Relaxed crystal structures

Be4Si2BPN8 (P1), relaxed in r2SCAN:
{"group": "P1", "cell": {"a": 4.839, "b": 5.642, "c": 4.576, "alpha": 89.91, "beta": 89.96, "gamma": 89.92}, "sites": [["B", "1a", 0.08, 0.12, 0], ["P", "1a", 0.9173, 0.88, 0.5085], ["Si", "1a", 0.5799, 0.3561, 0.0091], ["Si", "1a", 0.415, 0.6189, 0.5146], ["Be", "1a", 0.0764, 0.6161, 0.0021], ["Be", "1a", 0.9109, 0.3608, 0.5161], ["Be", "1a", 0.5746, 0.8753, 0.0025], ["Be", "1a", 0.4028, 0.1208, 0.5165], ["N", "1a", 0.0703, 0.1097, 0.3626], ["N", "1a", 0.9233, 0.8868, 0.8709], ["N", "1a", 0.5714, 0.3679, 0.3893], ["N", "1a", 0.4204, 0.616, 0.8897], ["N", "1a", 0.0745, 0.634, 0.392], ["N", "1a", 0.9205, 0.3493, 0.8948], ["N", "1a", 0.5943, 0.8681, 0.3912], ["N", "1a", 0.3865, 0.1172, 0.8942]]}

Be4Si3CN8 (P1), relaxed in r2SCAN:
{"group": "P1", "cell": {"a": 4.836, "b": 5.651, "c": 4.562, "alpha": 90.11, "beta": 89.94, "gamma": 89.9}, "sites": [["C", "1a", 0.083, 0.125, 0], ["Si", "1a", 0.921, 0.8871, 0.4969], ["Si", "1a", 0.5839, 0.3606, 0.0057], ["Si", "1a", 0.4196, 0.6243, 0.5053], ["Be", "1a", 0.0904, 0.6257, 0.0074], ["Be", "1a", 0.9243, 0.3678, 0.4972], ["Be", "1a", 0.5784, 0.8813, 0.0067], ["Be", "1a", 0.4052, 0.1252, 0.4985], ["N", "1a", 0.0819, 0.1263, 0.3337], ["N", "1a", 0.936, 0.9068, 0.8846], ["N", "1a", 0.5823, 0.3722, 0.384], ["N", "1a", 0.4348, 0.6206, 0.8836], ["N", "1a", 0.0827, 0.6283, 0.3876], ["N", "1a", 0.9301, 0.3424, 0.887], ["N", "1a", 0.5834, 0.8759, 0.3855], ["N", "1a", 0.3759, 0.1244, 0.8873]]}

BeSiB2N4 (Pc), relaxed in r2SCAN:
{"group": "Pn", "cell": {"a": 4.431, "b": 4.67, "c": 5.437, "beta": 90.03}, "sites": [["B", "2a", 0, 0.8232, 0.125], ["B", "2a", 0.4989, 0.6719, 0.8753], ["Si", "2a", -0.0031, 0.8372, 0.624], ["Be", "2a", 0.4976, 0.6605, 0.3756], ["N", "2a", 0.3591, 0.8167, 0.1095], ["N", "2a", 0.8582, 0.682, 0.8902], ["N", "2a", 0.3905, 0.8485, 0.6405], ["N", "2a", 0.8901, 0.65, 0.3602]]}

Be4Si2BPN8 (P1), relaxed in r2SCAN:
{"group": "P1", "cell": {"a": 3.974, "b": 4.829, "c": 7.423, "alpha": 101.98, "beta": 105.43, "gamma": 65.77}, "sites": [["B", "1a", 0, 0, 0], ["P", "1a", 0.7388, 0.6254, 0.1179], ["Be", "1a", 0.4973, 0.2403, 0.2429], ["Be", "1a", 0.2361, 0.8761, 0.3701], ["Si", "1a", -0.0175, 0.4991, 0.501], ["Si", "1a", 0.7419, 0.1226, 0.6346], ["Be", "1a", 0.4826, 0.7575, 0.7586], ["Be", "1a", 0.2432, 0.3716, 0.8813], ["N", "1a", 0.3626, 0.9233, 0.1724], ["N", "1a", 0.0956, 0.5631, 0.3041], ["N", "1a", 0.8601, 0.1851, 0.4401], ["N", "1a", 0.6086, 0.8124, 0.5631], ["N", "1a", 0.3587, 0.4379, 0.6879], ["N", "1a", 0.1053, 0.0598, 0.8282], ["N", "1a", 0.8726, 0.7062, 0.9502], ["N", "1a", 0.6523, 0.3056, 0.0615]]}
